Relaxed structures: SiSSe

A uniaxial stress strained SiSSe along [001]. Positive strain is tensile. Indices refer to the conventional cell of the ordered crystal (P21/c). The atoms and the rest of the lattice relaxed, so that the only stress is the imposed one.

SiSSe (P21/c), relaxed in HSE06+D3 (VASP):
{"group": "P2_1/c", "cell": {"a": 6.761, "b": 7.841, "c": 6.182, "beta": 106.85}, "sites": [["S", "4e", 0.2052, 0.6108, 0.5118], ["Se", "4e", 0.2609, 0.1354, 0.4982], ["Si", "4e", 0.1222, 0.1318, 0.1154]]}

SiSSe (P21/c), relaxed in rev-vdW-DF2 (VASP):
{"group": "P2_1/c", "cell": {"a": 6.65, "b": 7.626, "c": 6.19, "beta": 108.55}, "sites": [["S", "4e", 0.2109, 0.6171, 0.5136], ["Se", "4e", 0.2736, 0.1235, 0.5216], ["Si", "4e", 0.1297, 0.1316, 0.1298]]}

SiSSe (P21/c), relaxed in LDA (GPAW):
{"group": "P2_1/c", "cell": {"a": 6.583, "b": 7.393, "c": 6.089, "beta": 109.95}, "sites": [["S", "4e", 0.2102, 0.6228, 0.5153], ["Se", "4e", 0.2816, 0.1196, 0.5335], ["Si", "4e", 0.1345, 0.1312, 0.1365]]}

SiSSe (P21/c), -2% uniaxial strain along [001], relaxed in HSE06+D3 (VASP):
{"group": "P2_1/c", "cell": {"a": 6.581, "b": 8.024, "c": 6.067, "beta": 103.9}, "sites": [["S", "4e", 0.2109, 0.606, 0.5071], ["Se", "4e", 0.2567, 0.137, 0.4931], ["Si", "4e", 0.1197, 0.1307, 0.1117]]}

SiSSe (P21/c), -2% uniaxial strain along [001], relaxed in rev-vdW-DF2 (VASP):
{"group": "P2_1/c", "cell": {"a": 6.479, "b": 7.817, "c": 6.068, "beta": 106.03}, "sites": [["S", "4e", 0.2163, 0.6131, 0.5127], ["Se", "4e", 0.2698, 0.1261, 0.5189], ["Si", "4e", 0.1272, 0.1303, 0.1271]]}

SiSSe (P21/c), -2% uniaxial strain along [001], relaxed in r2SCAN+D3(BJ) (VASP):
{"group": "P2_1/c", "cell": {"a": 6.467, "b": 7.865, "c": 6.049, "beta": 105.54}, "sites": [["S", "4e", 0.2156, 0.6103, 0.512], ["Se", "4e", 0.2648, 0.1316, 0.5082], ["Si", "4e", 0.1243, 0.1303, 0.1207]]}

SiSSe (P21/c), -2% uniaxial strain along [001], relaxed in LDA (GPAW):
{"group": "P2_1/c", "cell": {"a": 6.371, "b": 7.625, "c": 5.964, "beta": 107.06}, "sites": [["S", "4e", 0.2179, 0.6172, 0.5155], ["Se", "4e", 0.2762, 0.1231, 0.5294], ["Si", "4e", 0.1308, 0.1299, 0.1331]]}

SiSSe (P21/c), -1% uniaxial strain along [001], relaxed in HSE06+D3 (VASP):
{"group": "P2_1/c", "cell": {"a": 6.675, "b": 7.927, "c": 6.124, "beta": 105.61}, "sites": [["S", "4e", 0.208, 0.6085, 0.5101], ["Se", "4e", 0.259, 0.1361, 0.4969], ["Si", "4e", 0.121, 0.1313, 0.1142]]}

SiSSe (P21/c), -1% uniaxial strain along [001], relaxed in rev-vdW-DF2 (VASP):
{"group": "P2_1/c", "cell": {"a": 6.597, "b": 7.69, "c": 6.128, "beta": 107.69}, "sites": [["S", "4e", 0.2121, 0.6162, 0.5135], ["Se", "4e", 0.2726, 0.1243, 0.5224], ["Si", "4e", 0.129, 0.1308, 0.1296]]}

SiSSe (P21/c), -1% uniaxial strain along [001], relaxed in r2SCAN+D3(BJ) (VASP):
{"group": "P2_1/c", "cell": {"a": 6.594, "b": 7.732, "c": 6.108, "beta": 107.33}, "sites": [["S", "4e", 0.211, 0.6139, 0.5137], ["Se", "4e", 0.2679, 0.1297, 0.5127], ["Si", "4e", 0.1263, 0.1307, 0.1238]]}

SiSSe (P21/c), -1% uniaxial strain along [001], relaxed in LDA (GPAW):
{"group": "P2_1/c", "cell": {"a": 6.498, "b": 7.484, "c": 6.024, "beta": 108.79}, "sites": [["S", "4e", 0.2131, 0.6208, 0.5156], ["Se", "4e", 0.2796, 0.1208, 0.5332], ["Si", "4e", 0.1331, 0.1305, 0.1358]]}

SiSSe (P21/c), +1% uniaxial strain along [001], relaxed in HSE06+D3 (VASP):
{"group": "P2_1/c", "cell": {"a": 6.829, "b": 7.772, "c": 6.244, "beta": 107.92}, "sites": [["S", "4e", 0.2034, 0.6126, 0.5138], ["Se", "4e", 0.2623, 0.1351, 0.4986], ["Si", "4e", 0.123, 0.1324, 0.1161]]}

SiSSe (P21/c), +1% uniaxial strain along [001], relaxed in rev-vdW-DF2 (VASP):
{"group": "P2_1/c", "cell": {"a": 6.699, "b": 7.571, "c": 6.252, "beta": 109.34}, "sites": [["S", "4e", 0.2097, 0.6179, 0.5139], ["Se", "4e", 0.2744, 0.1229, 0.5205], ["Si", "4e", 0.1302, 0.1323, 0.1297]]}

SiSSe (P21/c), +1% uniaxial strain along [001], relaxed in r2SCAN+D3(BJ) (VASP):
{"group": "P2_1/c", "cell": {"a": 6.712, "b": 7.601, "c": 6.231, "beta": 109.15}, "sites": [["S", "4e", 0.2078, 0.6165, 0.5149], ["Se", "4e", 0.2704, 0.1288, 0.5116], ["Si", "4e", 0.1278, 0.1321, 0.1242]]}

SiSSe (P21/c), +1% uniaxial strain along [001], relaxed in LDA (GPAW):
{"group": "P2_1/c", "cell": {"a": 6.626, "b": 7.343, "c": 6.148, "beta": 110.64}, "sites": [["S", "4e", 0.2092, 0.6237, 0.5154], ["Se", "4e", 0.2827, 0.1193, 0.5319], ["Si", "4e", 0.1351, 0.1319, 0.1362]]}

SiSSe (P21/c), +2% uniaxial strain along [001], relaxed in HSE06+D3 (VASP):
{"group": "P2_1/c", "cell": {"a": 6.878, "b": 7.72, "c": 6.306, "beta": 108.65}, "sites": [["S", "4e", 0.202, 0.6139, 0.515], ["Se", "4e", 0.2632, 0.1351, 0.4971], ["Si", "4e", 0.1235, 0.1331, 0.1158]]}

SiSSe (P21/c), +2% uniaxial strain along [001], relaxed in rev-vdW-DF2 (VASP):
{"group": "P2_1/c", "cell": {"a": 6.75, "b": 7.517, "c": 6.314, "beta": 110.09}, "sites": [["S", "4e", 0.2084, 0.6191, 0.5145], ["Se", "4e", 0.2755, 0.1227, 0.5192], ["Si", "4e", 0.1309, 0.133, 0.1295]]}

SiSSe (P21/c), +2% uniaxial strain along [001], relaxed in r2SCAN+D3(BJ) (VASP):
{"group": "P2_1/c", "cell": {"a": 6.764, "b": 7.546, "c": 6.293, "beta": 109.92}, "sites": [["S", "4e", 0.2063, 0.618, 0.5158], ["Se", "4e", 0.2716, 0.1287, 0.5104], ["Si", "4e", 0.1285, 0.1327, 0.1241]]}

SiSSe (P21/c), +2% uniaxial strain along [001], relaxed in LDA (GPAW):
{"group": "P2_1/c", "cell": {"a": 6.662, "b": 7.302, "c": 6.21, "beta": 111.22}, "sites": [["S", "4e", 0.2083, 0.6246, 0.5156], ["Se", "4e", 0.2836, 0.1193, 0.5294], ["Si", "4e", 0.1356, 0.1326, 0.1353]]}

SiSSe (P21/c), +2% uniaxial strain along [001], other dimensions held, relaxed in HSE06+D3 (VASP):
{"group": "P2_1/c", "cell": {"a": 6.786, "b": 7.836, "c": 6.307, "beta": 107.45}, "sites": [["S", "4e", 0.2056, 0.6104, 0.5139], ["Se", "4e", 0.2603, 0.1372, 0.4901], ["Si", "4e", 0.1217, 0.1331, 0.1119]]}

SiSSe (P21/c), +2% uniaxial strain along [001], other dimensions held, relaxed in rev-vdW-DF2 (VASP):
{"group": "P2_1/c", "cell": {"a": 6.663, "b": 7.626, "c": 6.313, "beta": 108.9}, "sites": [["S", "4e", 0.2119, 0.6158, 0.514], ["Se", "4e", 0.2722, 0.1248, 0.5126], ["Si", "4e", 0.1288, 0.133, 0.1259]]}

SiSSe (P21/c), +2% uniaxial strain along [001], other dimensions held, relaxed in r2SCAN+D3(BJ) (VASP):
{"group": "P2_1/c", "cell": {"a": 6.676, "b": 7.659, "c": 6.292, "beta": 108.7}, "sites": [["S", "4e", 0.2098, 0.6145, 0.515], ["Se", "4e", 0.2684, 0.1308, 0.5035], ["Si", "4e", 0.1264, 0.1327, 0.1203]]}

SiSSe (P21/c), +2% uniaxial strain along [001], other dimensions held, relaxed in LDA (GPAW):
{"group": "P2_1/c", "cell": {"a": 6.568, "b": 7.409, "c": 6.207, "beta": 110.07}, "sites": [["S", "4e", 0.2123, 0.6211, 0.5153], ["Se", "4e", 0.2806, 0.1215, 0.523], ["Si", "4e", 0.1336, 0.1326, 0.1318]]}
